Relaxed structures: TiN(001) on Mo2N(101) (anti-anatase structure)

The metal film is strained to fit the substrate, and the learned potential PET-MAD placed it. DFT then relaxed the substrate's upper half and the film's two nearest planes, with the rest of the film rigid.

The substrate's slab alone (24 Mo and 12 N atoms), relaxed in r2SCAN+rVV10:
36
Lattice="1.8175 3.8392 0 -8.1097 3.8392 0 0 0 29.4139" pbc="T T F"
N 0.513 2.096 5.5
N -2.633 5.936 5.5
Mo -3.543 4.019 5.693
Mo 1.42 4.019 5.693
N -5.227 4.812 6.407
N -0.263 4.812 6.407
Mo -1.127 2.87 6.519
Mo -4.273 6.709 6.519
Mo -6.815 5.567 7.386
Mo -1.851 5.567 7.386
Mo -4.16 4.306 8.244
Mo 0.803 4.306 8.244
Mo -1.637 3.115 9.161
N -5.805 5.085 9.241
N -0.841 5.085 9.241
Mo -4.783 6.954 9.161
N -0.175 0.083 10.17
Mo -4.318 2.044 10.222
Mo 0.646 2.044 10.222
N -3.321 3.922 10.17
Mo -5.011 4.731 11.148
Mo -1.828 0.883 11.175
Mo -2.253 3.401 11.955
Mo -5.427 7.257 12.015
N -4.006 4.201 12.86
Mo -3.15 6.188 12.87
N 1.032 4.165 12.971
Mo 0.143 2.285 13.061
Mo -0.608 4.898 13.945
Mo -5.451 5.055 14.041
Mo -2.947 3.77 14.528
Mo -7.951 3.795 14.765
Mo -0.717 2.333 15.457
Mo -3.072 6.04 15.488
N -5.022 6.292 15.629
N -2.733 2.207 15.744

The substrate's slab alone (24 Mo and 12 N atoms), relaxed in r2SCAN+rVV10:
36
Lattice="1.8175 3.8392 0 -8.1097 3.8392 0 0 0 29.4139" pbc="T T F"
N 0.513 2.096 5.5
N -2.633 5.936 5.5
Mo -3.543 4.019 5.693
Mo 1.42 4.019 5.693
N -5.227 4.812 6.407
N -0.263 4.812 6.407
Mo -1.127 2.87 6.519
Mo -4.273 6.709 6.519
Mo -6.815 5.567 7.386
Mo -1.851 5.567 7.386
Mo -4.16 4.306 8.244
Mo 0.803 4.306 8.244
Mo -1.637 3.115 9.161
N -5.805 5.085 9.241
N -0.841 5.085 9.241
Mo -4.783 6.954 9.161
N -0.175 0.083 10.17
Mo -4.318 2.044 10.222
Mo 0.646 2.044 10.222
N -3.321 3.922 10.17
Mo -1.843 0.905 11.166
Mo -4.989 4.744 11.166
Mo -7.233 3.43 11.986
Mo -2.269 3.43 11.986
Mo -4.909 2.324 12.935
Mo 0.054 2.324 12.935
N -3.977 4.183 12.925
N 0.986 4.183 12.925
Mo -5.511 4.924 14.033
Mo -0.547 4.924 14.033
Mo -7.878 3.792 14.633
Mo -2.914 3.792 14.633
Mo -0.345 2.389 15.432
Mo -3.491 6.229 15.432
N -2.257 2.306 15.698
N -5.403 6.145 15.698

The strained film alone (16 N and 16 Ti atoms), relaxed in r2SCAN+rVV10:
32
Lattice="1.8175 3.8392 0 -8.1097 3.8392 0 0 0 29.4139" pbc="T T F"
N -0.874 0.957 17.889
N -4.929 2.877 17.889
N -1.993 3.837 17.889
N -6.048 5.756 17.889
Ti -2.902 1.915 18.045
Ti 0.034 2.875 18.045
Ti -6.957 3.834 18.045
Ti -4.02 4.794 18.045
Ti -0.877 0.955 20.024
N -2.903 1.916 20.001
Ti -4.932 2.875 20.024
N 0.033 2.876 20.001
N -6.958 3.835 20.001
Ti -1.995 3.835 20.024
N -4.022 4.795 20.001
Ti -6.05 5.755 20.024
N -0.874 0.956 22.099
Ti -2.902 1.916 22.099
N -4.929 2.876 22.099
Ti 0.034 2.876 22.099
Ti -6.957 3.836 22.099
N -1.993 3.836 22.099
Ti -4.02 4.795 22.099
N -6.048 5.755 22.099
Ti -0.874 0.956 24.212
N -2.902 1.916 24.212
Ti -4.929 2.876 24.212
N 0.034 2.876 24.212
N -6.957 3.836 24.212
Ti -1.993 3.836 24.212
N -4.02 4.795 24.212
Ti -6.048 5.755 24.212
